Relaxed structures from a DFT study of these cases:
- an O vacancy with added F near the interface of amorphous HfO2 on amorphous In2O3
- an O vacancy near the interface of amorphous HfO2 on amorphous In2O3

They can include metastable forms and reference structures, such as a clean host or a free molecule. Learned potentials proposed many of the starting structures, and made any amorphous part.

A periodic cell (Hf40In52O157, charge +2), relaxed in r2SCAN:
249
Lattice="11 0 0 0 11 0 0 0 26.2338" pbc="T T T"
O 7.747 3.741 0.01
O 9.527 7.154 0.243
Hf 7.705 8.141 0.188
Hf 5.751 5.376 0.319
O 5.819 9.439 0.285
O 10.987 4.579 0.425
In 1.866 5.653 0.416
O 4.01 6.333 0.469
In 9.795 0.24 0.633
O 1.017 0.826 0.592
O 7.688 0.929 0.745
O 2.694 3.662 0.997
O 2.756 9.649 1.111
In 4.242 8.215 1.274
In 5.688 0.313 1.405
In 0.731 2.897 1.42
O 3.739 1.253 1.605
O 6.612 7.074 1.606
O 8.661 9.367 1.63
In 10.749 8.259 1.832
O 9.861 1.998 1.939
O 1.548 7.14 1.988
In 7.865 2.842 2.051
O 5.604 4.526 2.122
In 2.086 0.113 2.458
O 6.07 1.953 2.696
In 4.186 3.022 2.706
O 0.952 4.668 2.969
O 0.214 10.066 3.041
O 8.162 4.638 3.232
O 5.602 10.134 3.25
O 1.298 1.895 3.314
O 4.31 7.388 3.311
In 7.48 9.175 3.279
In 6.26 6.004 3.461
In 10.109 5.29 3.624
In 2.356 6.33 3.701
O 10.01 7.389 3.691
In 10.238 1.431 3.968
O 8.206 1.94 4.128
O 3.487 4.461 4.17
O 7.079 7.598 4.473
O 2.67 10.476 4.499
In 6.312 0.879 4.617
O 4.311 1.945 4.692
In 1.583 3.511 4.671
In 4.25 8.965 4.776
O 10.392 3.401 4.944
O 7.896 10.36 4.937
In 0.78 9.481 4.996
O 2.248 7.933 5.162
In 8.084 3.684 5.312
O 6.267 5.027 5.422
O 1.288 5.483 5.614
In 8.878 7.505 5.554
O 10.704 0.381 5.688
O 9.167 5.482 5.775
In 4.725 3.639 5.871
In 3.212 0.756 6.145
O 5.09 10.59 6.142
O 6.647 2.398 6.267
O 1.851 2.429 6.429
O 10.344 8.784 6.443
O 4.571 7.83 6.62
In 8.998 10.474 6.651
In 10.739 4.69 6.887
In 2.6 6.658 6.892
In 5.935 6.256 7.21
O 7.597 7.763 7.186
O 4.058 5.102 7.304
In 0.34 1.458 7.511
O 4.196 2.254 7.555
O 1.872 10.733 7.588
O 9.778 2.958 7.698
In 5.722 9.274 7.83
In 6.035 1.384 7.98
O 7.393 10.745 8.037
O 1.354 4.697 8.242
O 1.403 7.431 8.369
O 10.126 10.981 8.425
In 2.955 3.526 8.62
O 7.054 4.98 8.645
In 0.398 9.208 8.563
O 9.738 5.636 8.768
O 4.686 10.831 8.987
In 8.171 7.066 9.108
O 5.96 7.574 9.076
O 1.502 1.959 9.347
In 8.812 3.76 9.358
In 2.671 0.142 9.587
O 9.553 8.68 9.601
In 0.619 5.916 9.679
O 6.413 2.252 9.863
In 8.593 10.655 9.937
O 3.81 4.285 10.349
In 5.901 4.309 10.282
O 1.387 9.767 10.423
O 9.26 1.803 10.547
O 6.712 9.903 10.711
In 5.455 0.567 10.913
In 0.281 2.251 11.003
O 3.715 7.493 11.117
In 5.775 7.963 11.143
O 0.122 4.304 11.165
O 7.951 7.232 11.228
O 3.511 1.097 11.317
O 7.982 4.209 11.269
O 0.48 7.062 11.313
In 9.752 8.198 11.734
O 5.843 5.807 11.759
In 2.049 8.387 11.972
O 9.032 10.232 12.031
In 3.788 5.6 12.125
In 7.984 2.374 12.244
O 6.558 0.968 12.581
O 0.896 1.411 12.79
In 7.726 5.772 12.808
In 0.328 5.47 12.947
In 3.052 2.259 13.018
O 4.43 3.771 13.133
O 2.193 6.306 13.237
O 5.918 8.606 13.167
O 0.205 8.9 13.234
O 9.611 6.678 13.36
In 7.254 10.146 13.35
O 3.221 9.18 13.511
In 10.357 10.812 13.532
O 9.349 1.748 13.78
O 7.189 3.507 13.937
O 1.456 3.768 13.879
O 4.423 6.173 14.348
O 3.627 1.085 14.613
Hf 0.174 2.511 14.696
Hf 4.59 8.218 14.749
O 8.911 9.44 14.739
Hf 5.445 4.413 14.831
O 7.043 5.924 14.755
In 2.276 10.455 14.813
O 0.5 6.121 15.137
Hf 10.514 7.863 15.075
O 6.995 0.446 15.151
O 0.501 0.478 15.184
O 9.737 3.762 15.387
Hf 2.499 5.663 15.367
Hf 7.966 2.343 15.476
O 1.16 8.816 15.661
O 3.534 3.956 15.796
O 6.269 8.524 15.796
O 3.905 9.838 16.074
Hf 4.95 0.722 16.189
O 5.946 2.714 16.186
O 3.311 7.303 16.238
O 9.22 6.731 16.326
O 9.221 1.06 16.454
Hf 7.159 6.935 16.543
O 0.917 2.482 16.566
Hf 8.174 10.267 16.574
O 5.685 5.443 16.767
Hf 9.52 4.854 17.091
O 10.168 9.8 17.147
O 8.113 3.413 17.266
O 1.839 5.162 17.319
Hf 2.267 8.597 17.374
Hf 0.088 0.755 17.468
O 6.256 10.79 17.45
O 3.728 1.288 17.615
Hf 2.591 3.255 17.596
O 7.953 8.522 17.764
O 1.672 10.518 17.762
Hf 6.317 4.074 17.998
O 0.646 7.573 18.078
O 7.722 5.684 18.251
O 4.423 3.577 18.488
O 10.636 4.52 18.667
O 8.394 10.603 18.819
O 1.494 1.731 18.927
Hf 9.983 8.686 18.857
O 10.064 1.643 19.038
Hf 6.571 9.761 19.124
O 3.189 9.115 19.155
Hf 2.956 0.24 19.335
Hf 1.218 5.888 19.294
O 5.872 7.888 19.278
O 3.144 6.355 19.53
O 2.136 3.961 19.59
O 9.033 7.295 19.93
O 4.968 10.78 19.904
Hf 0.232 3.006 20.094
O 6.163 4.515 20.069
Hf 7.165 6.461 20.197
O 10.504 10.015 20.239
Hf 8.922 0.698 20.448
Hf 4.107 3.739 20.474
Hf 4.04 7.749 20.455
O 7.191 1.877 20.602
O 0.48 7.527 20.56
O 3.7 1.778 20.732
O 0.283 4.981 21.111
O 7.171 10.298 21.075
O 1.949 10.816 21.172
O 8.443 5.195 21.284
O 9.577 2.567 21.351
O 5.486 6.73 21.441
Hf 5.615 0.848 21.533
Hf 0.866 9.166 21.703
Hf 7.451 3.564 21.841
Hf 9.909 6.595 21.808
O 1.092 2.531 21.95
O 3.195 4.756 21.945
O 7.799 7.643 22.017
O 2.792 8.148 21.983
O 5.366 2.918 22.146
O 9.304 0.191 22.395
O 10.024 8.587 22.615
O 4.252 10.997 22.732
Hf 2.445 1.116 22.802
Hf 8.052 9.605 22.881
Hf 1.316 4.492 22.958
O 0.713 6.531 23.107
O 6.445 4.858 23.173
Hf 10.213 1.852 23.296
Hf 6.421 6.879 23.338
O 6.779 0.397 23.546
O 8.195 2.865 23.55
Hf 4.432 4.427 23.585
O 6.149 8.906 23.63
O 0.789 0.66 23.8
O 2.991 2.852 23.795
O 1.174 9.098 23.791
O 9.304 6.314 23.885
O 4.504 6.489 23.853
Hf 2.612 7.356 23.933
O 10.768 3.723 23.985
O 2.483 5.255 24.481
Hf 5.006 10.347 24.525
Hf 10.477 7.918 24.651
O 8.587 9.044 24.791
O 3.106 0.453 24.865
O 3.528 8.925 24.924
O 9.341 1.211 25.054
Hf 7.395 1.809 25.093
In 9.408 4.795 25.334
O 6.889 6.59 25.347
O 5.001 3.86 25.462
O 5.457 1.125 25.617
O 1.285 7.396 25.562
Hf 1.77 10.101 25.556
In 3.535 2.257 25.865
O 10.864 9.504 26.222

A periodic cell (Hf40In52O157, charge +2), relaxed in HSE06:
249
Lattice="11 0 0 0 11 0 0 0 26.2338" pbc="T T T"
O 7.806 3.668 0.004
O 10.862 9.515 0.009
Hf 7.711 8.141 0.222
Hf 5.668 5.452 0.337
O 9.522 7.185 0.288
O 5.782 9.459 0.305
O 10.984 4.565 0.42
In 1.832 5.655 0.453
O 3.948 6.399 0.49
O 1.011 0.852 0.601
In 9.801 0.246 0.657
O 7.7 0.909 0.761
O 2.682 3.671 1.003
O 2.729 9.685 1.114
In 4.209 8.268 1.305
In 5.691 0.344 1.414
In 0.726 2.907 1.438
O 3.744 1.283 1.618
O 6.572 7.087 1.599
O 8.646 9.38 1.657
In 10.757 8.283 1.855
O 9.868 1.99 1.958
In 7.889 2.857 2.049
O 1.532 7.143 2.013
O 5.578 4.589 2.131
In 2.077 0.149 2.459
O 6.082 2.004 2.669
In 4.194 3.062 2.696
O 0.928 4.685 2.97
O 0.235 10.073 3.047
O 8.181 4.671 3.209
O 1.291 1.925 3.328
O 4.296 7.473 3.325
In 7.493 9.26 3.317
O 5.626 10.202 3.26
In 6.314 6.041 3.452
In 10.112 5.334 3.628
In 2.363 6.38 3.72
O 10.033 7.418 3.706
In 10.236 1.5 4.002
O 8.21 2.006 4.12
O 3.47 4.497 4.149
O 7.139 7.635 4.441
O 2.668 10.531 4.507
In 6.318 0.947 4.606
O 4.334 2.009 4.667
In 1.58 3.559 4.667
In 4.24 9.027 4.793
O 10.395 3.441 4.972
In 0.785 9.538 5
O 7.899 10.445 4.954
O 2.249 7.988 5.177
In 8.09 3.745 5.298
O 6.293 5.082 5.407
O 1.305 5.538 5.603
In 8.899 7.538 5.565
O 10.697 0.435 5.701
O 9.191 5.523 5.745
In 4.751 3.7 5.83
In 3.225 0.831 6.123
O 5.088 10.646 6.122
O 6.671 2.451 6.246
O 1.855 2.493 6.427
O 10.346 8.843 6.435
O 4.598 7.894 6.619
In 8.997 10.521 6.666
In 10.768 4.774 6.888
In 2.617 6.713 6.889
O 4.089 5.177 7.216
In 5.955 6.315 7.212
O 7.599 7.833 7.177
In 0.345 1.529 7.531
O 4.228 2.298 7.492
O 1.875 10.832 7.58
O 9.885 3.077 7.793
In 5.729 9.335 7.825
In 6.066 1.426 7.95
O 7.41 10.771 8.06
O 1.429 4.839 8.233
O 10.125 0.032 8.418
O 1.489 7.569 8.377
In 2.984 3.585 8.535
In 0.413 9.303 8.528
O 7.196 5.115 8.615
O 9.829 5.849 8.653
O 4.707 10.882 8.958
In 8.189 7.162 9.088
O 5.949 7.654 9.085
O 1.548 2.062 9.342
In 2.708 0.255 9.536
In 9.064 3.944 9.49
In 0.664 6.065 9.639
O 9.626 8.737 9.657
O 6.479 2.212 9.82
In 8.633 10.736 9.996
O 4.073 4.279 10.093
In 6.074 4.311 10.175
O 1.447 9.851 10.354
O 9.404 1.797 10.661
O 6.706 9.914 10.77
In 5.487 0.613 10.881
O 10.636 4.438 10.916
In 0.463 2.538 11.048
O 7.984 7.244 11.205
In 5.733 7.911 11.158
O 3.53 1.031 11.322
O 7.933 4.177 11.277
O 3.638 7.361 11.283
O 0.655 7.035 11.408
O 5.843 5.801 11.701
In 9.786 8.175 11.739
O 2.038 4.174 11.912
In 2.07 8.566 11.86
In 3.782 5.36 11.953
O 8.988 10.201 12.091
In 8.049 2.363 12.254
O 6.577 1.012 12.562
In 7.734 5.761 12.746
In 0.441 5.347 12.786
O 0.922 1.703 12.888
In 3.043 2.317 12.927
O 4.57 3.657 13.114
O 5.831 8.61 13.166
O 0.193 8.997 13.169
O 9.662 6.57 13.291
In 7.167 10.147 13.274
O 3.117 9.098 13.54
In 10.244 10.824 13.62
O 9.336 1.758 13.839
O 7.244 3.521 13.992
O 4.075 6.064 14.189
O 1.237 4.072 14.39
O 1.052 6.576 14.418
O 3.601 1.075 14.56
O 6.879 5.997 14.602
Hf 4.502 8.104 14.73
Hf 0.137 2.525 14.797
Hf 5.431 4.37 14.776
O 8.945 9.357 14.784
In 2.249 10.46 14.798
Hf 10.568 7.832 14.932
O 7.002 0.385 15.131
O 0.492 0.458 15.175
Hf 7.936 2.313 15.512
Hf 2.448 5.531 15.511
O 9.66 3.701 15.556
O 1.083 8.849 15.727
O 6.152 8.405 15.813
O 3.559 3.878 15.865
O 3.853 9.798 16.034
Hf 4.915 0.688 16.143
O 5.911 2.682 16.145
O 9.355 6.571 16.209
O 3.298 7.244 16.287
Hf 7.214 6.904 16.433
O 9.225 1.03 16.462
O 0.914 2.4 16.644
Hf 8.19 10.242 16.589
O 5.715 5.441 16.686
Hf 9.415 4.767 17.247
O 1.722 5.095 17.335
O 10.16 9.831 17.257
O 8.017 3.305 17.385
Hf 2.269 8.594 17.366
O 6.223 10.729 17.403
Hf 0.072 0.705 17.528
O 3.702 1.248 17.594
Hf 2.583 3.146 17.645
O 7.991 8.459 17.69
O 1.671 10.491 17.838
Hf 6.249 4.075 17.975
O 0.671 7.533 18.11
O 7.7 5.678 18.204
O 4.408 3.518 18.524
O 10.608 4.477 18.756
O 8.326 10.589 18.83
Hf 10.009 8.626 18.881
O 1.506 1.692 18.989
O 10.068 1.6 19.081
Hf 6.524 9.755 19.111
O 3.225 9.081 19.16
Hf 1.204 5.854 19.343
O 5.874 7.88 19.332
Hf 2.952 0.201 19.378
O 3.13 6.314 19.549
O 2.131 3.929 19.605
O 9.009 7.258 19.938
O 4.975 10.805 19.905
O 6.147 4.517 20.047
Hf 0.235 2.964 20.141
Hf 7.144 6.446 20.217
O 10.476 9.97 20.264
Hf 8.9 0.658 20.466
Hf 4.103 3.715 20.507
Hf 4.022 7.709 20.478
O 0.443 7.499 20.578
O 7.193 1.859 20.653
O 3.684 1.755 20.783
O 0.287 4.951 21.149
O 7.151 10.273 21.087
O 1.942 10.775 21.2
O 8.428 5.17 21.296
O 9.585 2.518 21.377
O 5.472 6.701 21.468
Hf 5.623 0.828 21.563
Hf 0.844 9.136 21.735
Hf 9.889 6.569 21.841
Hf 7.443 3.546 21.874
O 1.095 2.505 21.987
O 3.19 4.734 21.966
O 7.788 7.606 22.042
O 2.764 8.115 21.995
O 5.365 2.914 22.153
O 9.296 0.152 22.409
O 10.004 8.549 22.64
O 4.25 10.978 22.749
Hf 2.465 1.105 22.817
Hf 8.031 9.582 22.896
Hf 1.315 4.473 22.988
O 0.705 6.51 23.12
O 6.435 4.843 23.197
Hf 10.219 1.807 23.311
Hf 6.403 6.867 23.366
O 6.767 0.374 23.554
O 8.203 2.834 23.563
Hf 4.421 4.42 23.614
O 6.133 8.892 23.64
O 0.809 0.623 23.817
O 2.995 2.844 23.818
O 1.145 9.069 23.815
O 9.313 6.274 23.925
O 4.493 6.476 23.892
O 10.77 3.676 23.999
Hf 2.587 7.345 23.966
O 2.476 5.245 24.497
Hf 5 10.338 24.552
Hf 10.459 7.9 24.685
O 8.567 9.015 24.802
O 3.121 0.469 24.883
O 3.492 8.941 24.924
O 9.349 1.167 25.061
Hf 7.414 1.787 25.121
In 9.418 4.727 25.323
O 6.873 6.595 25.369
O 4.984 3.887 25.497
Hf 1.751 10.135 25.548
O 5.467 1.133 25.626
O 1.257 7.362 25.578
In 3.543 2.268 25.885

A periodic cell (Hf40In52O157, charge +2), relaxed in HSE06:
249
Lattice="11 0 0 0 11 0 0 0 26.2338" pbc="T T T"
O 7.78 3.701 0.013
O 10.86 9.505 0.003
Hf 7.706 8.126 0.219
Hf 5.725 5.402 0.33
O 9.526 7.174 0.281
O 5.78 9.432 0.319
O 10.987 4.546 0.418
In 1.853 5.627 0.414
O 3.988 6.348 0.469
In 9.788 0.232 0.648
O 0.998 0.834 0.602
O 7.689 0.913 0.755
O 2.682 3.648 0.993
O 2.725 9.669 1.107
In 4.179 8.225 1.267
In 5.681 0.316 1.418
In 0.724 2.883 1.43
O 3.738 1.262 1.622
O 6.612 7.028 1.588
O 8.637 9.369 1.656
In 10.767 8.242 1.839
O 9.855 1.975 1.966
O 1.564 7.115 1.98
In 7.873 2.836 2.053
O 5.583 4.545 2.133
In 2.07 0.12 2.46
O 6.077 1.963 2.69
In 4.196 3.031 2.707
O 0.94 4.659 2.97
O 0.244 10.018 3.037
O 8.169 4.639 3.225
O 1.28 1.892 3.321
O 4.307 7.434 3.307
In 7.482 9.24 3.314
O 5.609 10.175 3.28
In 6.266 6.03 3.449
In 10.11 5.277 3.623
In 2.354 6.336 3.702
O 10.056 7.358 3.699
In 10.224 1.48 4.006
O 8.197 1.983 4.146
O 3.473 4.47 4.16
O 7.146 7.604 4.428
O 2.66 10.491 4.514
In 6.302 0.92 4.627
O 4.317 1.983 4.698
In 1.587 3.517 4.662
In 4.233 8.994 4.78
O 10.403 3.417 4.96
In 0.778 9.485 4.99
O 7.88 10.419 4.956
O 2.248 7.936 5.157
In 8.046 3.729 5.293
O 6.25 5.065 5.409
In 8.907 7.483 5.544
O 1.298 5.482 5.617
O 10.691 0.389 5.687
O 9.173 5.467 5.786
In 4.716 3.677 5.87
In 3.209 0.785 6.143
O 5.071 10.629 6.151
O 6.634 2.442 6.271
O 1.834 2.424 6.41
O 10.335 8.8 6.414
O 4.582 7.876 6.615
In 8.998 10.475 6.653
In 10.754 4.672 6.879
In 2.595 6.675 6.881
In 5.936 6.296 7.208
O 7.62 7.736 7.165
O 4.065 5.149 7.288
In 0.349 1.453 7.52
O 4.189 2.3 7.548
O 1.873 10.764 7.607
O 9.832 2.972 7.755
In 5.702 9.318 7.842
In 6.024 1.41 7.97
O 7.386 10.769 8.021
O 1.37 4.721 8.238
O 1.394 7.452 8.343
O 10.123 10.977 8.422
In 2.958 3.551 8.629
In 0.413 9.231 8.572
O 7.063 5.005 8.651
O 9.741 5.654 8.764
O 4.677 10.871 8.981
In 8.178 7.085 9.09
O 5.976 7.617 9.057
O 1.513 1.977 9.361
In 8.834 3.793 9.371
In 2.678 0.172 9.601
O 9.566 8.69 9.597
In 0.611 5.941 9.653
O 6.394 2.263 9.849
In 8.589 10.655 9.935
O 3.84 4.308 10.328
In 5.92 4.316 10.266
O 1.429 9.764 10.408
O 9.264 1.801 10.558
O 6.704 9.918 10.652
In 5.471 0.581 10.906
In 0.275 2.268 10.999
O 0.114 4.315 11.138
O 3.748 7.502 11.13
In 5.796 7.979 11.132
O 7.961 7.24 11.209
O 3.533 1.101 11.33
O 7.989 4.197 11.272
O 0.501 7.071 11.291
O 5.863 5.809 11.74
In 9.762 8.192 11.715
In 2.068 8.383 11.95
O 9.022 10.21 12.037
In 3.817 5.6 12.109
In 7.997 2.37 12.25
O 6.596 0.946 12.558
O 0.881 1.405 12.766
In 7.735 5.778 12.783
In 0.354 5.461 12.913
In 3.058 2.25 13.028
O 4.42 3.771 13.128
O 5.911 8.648 13.149
O 2.215 6.274 13.204
O 0.196 8.893 13.215
O 9.627 6.653 13.317
In 7.268 10.149 13.382
O 3.192 9.169 13.511
In 10.36 10.804 13.519
O 9.352 1.737 13.781
O 7.186 3.483 13.937
O 1.443 3.744 13.851
O 4.429 6.17 14.342
O 3.62 1.071 14.614
Hf 0.173 2.494 14.691
O 7.054 5.913 14.723
Hf 4.583 8.212 14.732
Hf 5.452 4.407 14.818
O 8.924 9.437 14.76
In 2.273 10.442 14.818
Hf 10.516 7.834 15.031
O 0.518 6.115 15.088
O 7.007 0.44 15.16
O 0.506 0.465 15.161
Hf 2.505 5.656 15.349
O 9.739 3.74 15.407
Hf 7.97 2.338 15.478
O 1.128 8.815 15.667
O 3.54 3.956 15.789
O 6.254 8.491 15.782
O 3.901 9.832 16.06
Hf 4.95 0.713 16.191
O 5.948 2.707 16.183
O 3.289 7.31 16.21
O 9.234 6.704 16.305
O 9.236 1.066 16.455
Hf 7.173 6.927 16.52
O 0.936 2.466 16.552
Hf 8.195 10.275 16.598
O 5.704 5.436 16.741
Hf 9.508 4.835 17.103
O 10.173 9.834 17.21
O 8.101 3.402 17.273
O 1.839 5.156 17.307
Hf 2.256 8.595 17.368
O 6.253 10.768 17.441
Hf 0.096 0.755 17.476
O 3.736 1.28 17.617
Hf 2.594 3.254 17.588
O 7.963 8.515 17.751
O 1.68 10.515 17.768
Hf 6.311 4.074 17.989
O 0.645 7.566 18.087
O 7.716 5.681 18.241
O 4.423 3.573 18.489
O 10.64 4.504 18.664
O 8.367 10.611 18.83
O 1.504 1.73 18.922
Hf 9.99 8.668 18.88
O 10.078 1.621 19.055
O 3.199 9.111 19.141
Hf 6.562 9.756 19.125
Hf 2.959 0.233 19.338
Hf 1.216 5.876 19.29
O 5.872 7.885 19.297
O 3.128 6.368 19.529
O 2.14 3.957 19.582
O 9.008 7.296 19.947
O 4.971 10.774 19.915
Hf 0.239 2.994 20.098
O 6.162 4.505 20.064
Hf 7.154 6.451 20.21
O 10.486 10.001 20.264
Hf 8.925 0.681 20.462
Hf 4.109 3.721 20.475
Hf 4.029 7.751 20.458
O 7.197 1.866 20.635
O 0.448 7.526 20.555
O 3.701 1.763 20.743
O 0.281 4.967 21.104
O 7.169 10.284 21.086
O 1.945 10.8 21.176
O 8.437 5.184 21.291
O 9.593 2.536 21.361
O 5.473 6.729 21.443
Hf 5.624 0.833 21.547
Hf 0.853 9.155 21.718
Hf 9.9 6.585 21.82
O 1.104 2.523 21.949
Hf 7.44 3.559 21.859
O 3.197 4.736 21.942
O 7.792 7.616 22.049
O 2.773 8.147 21.983
O 5.365 2.911 22.146
O 9.296 0.17 22.411
O 10.012 8.563 22.634
O 4.251 10.998 22.747
Hf 2.457 1.115 22.796
Hf 1.317 4.482 22.947
Hf 8.04 9.589 22.896
O 0.727 6.52 23.078
O 6.429 4.857 23.172
Hf 10.214 1.826 23.303
Hf 6.385 6.881 23.348
O 6.771 0.384 23.559
O 8.197 2.849 23.559
Hf 4.419 4.419 23.593
O 6.133 8.906 23.634
O 0.803 0.642 23.798
O 2.998 2.843 23.8
O 1.15 9.079 23.809
O 9.343 6.279 23.918
O 4.477 6.482 23.856
Hf 2.584 7.348 23.94
O 10.777 3.694 23.977
O 2.474 5.24 24.474
Hf 4.993 10.341 24.543
Hf 10.461 7.907 24.675
O 8.569 9.018 24.803
O 3.11 0.467 24.878
O 3.494 8.935 24.925
O 9.345 1.191 25.064
Hf 7.403 1.791 25.108
In 9.424 4.734 25.319
O 6.872 6.594 25.346
O 4.999 3.865 25.47
Hf 1.749 10.132 25.545
O 5.462 1.117 25.634
O 1.257 7.348 25.56
In 3.55 2.262 25.873

A periodic cell (Hf40In52O157), relaxed in HSE06:
249
Lattice="11 0 0 0 11 0 0 0 26.2338" pbc="T T T"
O 10.874 9.501 0.029
Hf 7.713 8.13 0.248
O 9.517 7.17 0.3
O 5.79 9.466 0.3
O 0.003 4.544 0.408
Hf 5.576 5.511 0.363
O 3.878 6.462 0.529
In 9.831 0.234 0.647
O 1.044 0.85 0.582
In 1.797 5.682 0.572
O 7.736 0.852 0.749
O 2.715 3.678 0.997
O 2.751 9.704 1.111
In 5.727 0.351 1.414
In 0.763 2.903 1.433
In 4.244 8.308 1.399
O 3.78 1.288 1.617
O 6.508 7.136 1.641
O 8.642 9.327 1.706
O 9.899 1.965 1.924
In 10.72 8.309 1.914
In 7.942 2.86 2.054
O 5.579 4.612 2.132
O 1.498 7.212 2.071
In 2.108 0.155 2.464
O 6.12 2.023 2.642
In 4.206 3.072 2.71
O 1.008 4.732 2.91
O 8.306 4.733 2.957
O 0.221 10.136 3.065
O 1.351 1.945 3.298
O 5.637 10.211 3.252
In 6.592 5.897 3.446
O 4.19 7.582 3.374
In 7.462 9.204 3.362
In 10.166 5.309 3.636
In 2.351 6.444 3.788
O 10.067 7.417 3.76
In 10.277 1.462 3.948
O 8.243 2.042 4.128
O 3.496 4.504 4.173
O 7.199 7.558 4.471
O 2.658 10.561 4.513
In 6.338 0.961 4.588
O 4.366 2.005 4.656
In 1.589 3.599 4.664
O 10.448 3.42 4.805
In 4.2 9.053 4.872
O 7.889 10.457 4.942
In 0.78 9.572 5.032
O 2.221 8.034 5.291
O 6.429 4.985 5.414
In 8.3 3.556 5.593
O 1.286 5.573 5.571
In 8.968 7.488 5.641
O 10.69 0.442 5.678
O 9.229 5.461 5.68
In 4.805 3.709 5.814
In 3.207 0.858 6.135
O 5.064 10.667 6.169
O 6.687 2.361 6.266
O 1.827 2.508 6.412
O 10.348 8.878 6.458
O 4.618 7.905 6.637
In 8.979 10.525 6.662
In 10.77 4.913 7.009
In 2.613 6.716 6.987
O 4.17 5.191 7.206
In 6.006 6.318 7.154
O 7.594 7.813 7.177
O 9.639 3.076 7.43
In 0.33 1.54 7.501
O 4.21 2.33 7.459
O 1.863 10.868 7.6
In 5.98 1.344 7.915
In 5.702 9.3 7.908
O 7.374 10.731 8.041
O 1.565 4.982 8.135
O 10.09 6.402 8.317
O 10.103 0.084 8.384
In 2.984 3.601 8.535
O 7.29 5.064 8.593
O 1.669 7.662 8.555
In 0.373 9.256 8.569
O 4.654 10.915 8.995
In 8.279 7.102 9.059
O 5.93 7.575 9.084
O 1.524 2.127 9.319
In 8.709 3.421 9.339
In 2.634 0.302 9.595
O 6.592 2.278 9.684
In 0.706 6.027 9.715
O 9.554 8.845 9.666
O 10.444 4.296 9.975
In 8.569 10.745 9.977
O 4.084 4.183 10.139
In 6.065 4.424 10.18
O 1.357 9.922 10.425
O 9.274 1.731 10.641
O 6.654 9.912 10.688
In 5.513 0.652 10.887
In 0.461 2.883 11.012
O 7.949 7.223 11.135
In 5.718 7.938 11.153
O 3.558 1.09 11.348
O 7.872 4.174 11.306
O 3.604 7.405 11.283
O 0.44 7.093 11.443
O 1.716 4.681 11.458
O 5.769 5.838 11.733
In 9.7 8.258 11.741
In 3.667 5.38 11.916
In 1.978 8.526 11.856
O 8.961 10.247 12.111
In 8.073 2.417 12.339
O 6.621 0.998 12.556
O 0.899 1.689 12.704
In 7.713 5.801 12.724
In 0.008 5.261 12.866
In 3.047 2.226 13.056
O 4.448 3.694 13.108
In 10.5 0.052 13.231
O 5.838 8.659 13.175
O 0.21 9.097 13.207
O 9.422 6.942 13.401
In 7.232 10.157 13.392
O 3.087 9.06 13.541
O 9.344 1.752 13.88
O 7.181 3.485 14.064
O 1.659 3.816 14.231
O 4.017 6.066 14.164
O 3.635 0.993 14.608
O 6.817 5.994 14.583
O 0.801 6.379 14.555
Hf 0.191 2.612 14.72
Hf 4.486 8.084 14.701
Hf 5.399 4.372 14.78
In 2.217 10.399 14.824
Hf 10.459 7.912 14.947
O 8.803 9.316 14.863
O 0.506 0.536 15.061
O 6.98 0.42 15.187
Hf 2.407 5.504 15.466
Hf 7.955 2.311 15.556
O 9.739 3.724 15.606
O 1.094 8.822 15.73
O 6.094 8.386 15.847
O 3.616 3.908 15.94
O 3.836 9.765 16.07
Hf 4.932 0.652 16.188
O 5.921 2.665 16.22
O 9.312 6.59 16.249
O 3.266 7.207 16.265
Hf 7.194 6.907 16.421
O 9.21 1.027 16.531
O 0.935 2.411 16.612
Hf 8.199 10.239 16.6
O 5.722 5.434 16.684
O 10.174 9.807 17.226
Hf 9.43 4.799 17.268
O 1.7 5.074 17.321
O 8.043 3.331 17.4
Hf 2.268 8.565 17.358
Hf 0.086 0.725 17.485
O 6.238 10.71 17.451
O 3.716 1.23 17.63
Hf 2.595 3.156 17.641
O 7.958 8.454 17.721
O 1.664 10.481 17.827
Hf 6.247 4.065 17.969
O 0.657 7.527 18.14
O 7.677 5.683 18.225
O 4.416 3.505 18.55
O 10.609 4.472 18.786
Hf 9.985 8.641 18.879
O 8.377 10.519 18.871
O 1.517 1.687 18.977
O 10.096 1.566 19.083
Hf 6.551 9.711 19.129
O 3.202 9.06 19.178
Hf 2.954 0.178 19.371
Hf 1.204 5.849 19.353
O 5.865 7.853 19.357
O 2.14 3.924 19.611
O 3.131 6.31 19.556
O 9.022 7.243 19.946
O 4.979 10.755 19.925
Hf 0.255 2.949 20.138
O 6.158 4.491 20.069
Hf 7.15 6.422 20.227
O 10.495 9.944 20.288
Hf 8.93 0.633 20.476
Hf 4.116 3.684 20.523
Hf 4.024 7.697 20.497
O 0.464 7.469 20.621
O 7.211 1.825 20.651
O 3.69 1.725 20.793
O 7.164 10.244 21.102
O 0.302 4.935 21.166
O 1.952 10.753 21.212
O 8.44 5.15 21.306
O 9.608 2.495 21.369
O 5.478 6.687 21.497
Hf 5.64 0.789 21.567
Hf 0.857 9.114 21.757
Hf 7.447 3.52 21.866
Hf 9.899 6.553 21.854
O 1.115 2.489 21.991
O 3.208 4.721 21.973
O 2.775 8.085 22.03
O 7.8 7.588 22.052
O 5.38 2.881 22.159
O 9.314 0.129 22.416
O 10.012 8.53 22.663
Hf 2.49 1.087 22.816
O 4.265 10.951 22.754
Hf 8.04 9.563 22.912
Hf 1.329 4.462 23
O 6.45 4.816 23.201
O 0.695 6.485 23.156
Hf 10.242 1.79 23.303
Hf 6.435 6.836 23.39
O 8.216 2.783 23.535
O 6.781 0.334 23.55
Hf 4.432 4.41 23.629
O 6.145 8.861 23.657
O 0.834 0.6 23.812
O 3.018 2.828 23.824
O 1.147 9.04 23.842
O 9.291 6.261 23.938
O 4.525 6.458 23.947
O 10.776 3.659 23.995
Hf 2.598 7.32 24.008
O 2.499 5.229 24.493
Hf 5.017 10.318 24.566
Hf 10.464 7.877 24.711
O 8.568 9.001 24.824
O 3.146 0.462 24.886
O 3.497 8.938 24.921
O 9.383 1.133 25.044
Hf 7.45 1.762 25.124
In 9.429 4.709 25.331
O 6.87 6.572 25.413
O 4.991 3.91 25.521
O 5.495 1.136 25.617
O 1.253 7.326 25.601
Hf 1.768 10.136 25.556
In 3.571 2.263 25.893
O 7.874 3.576 26.199
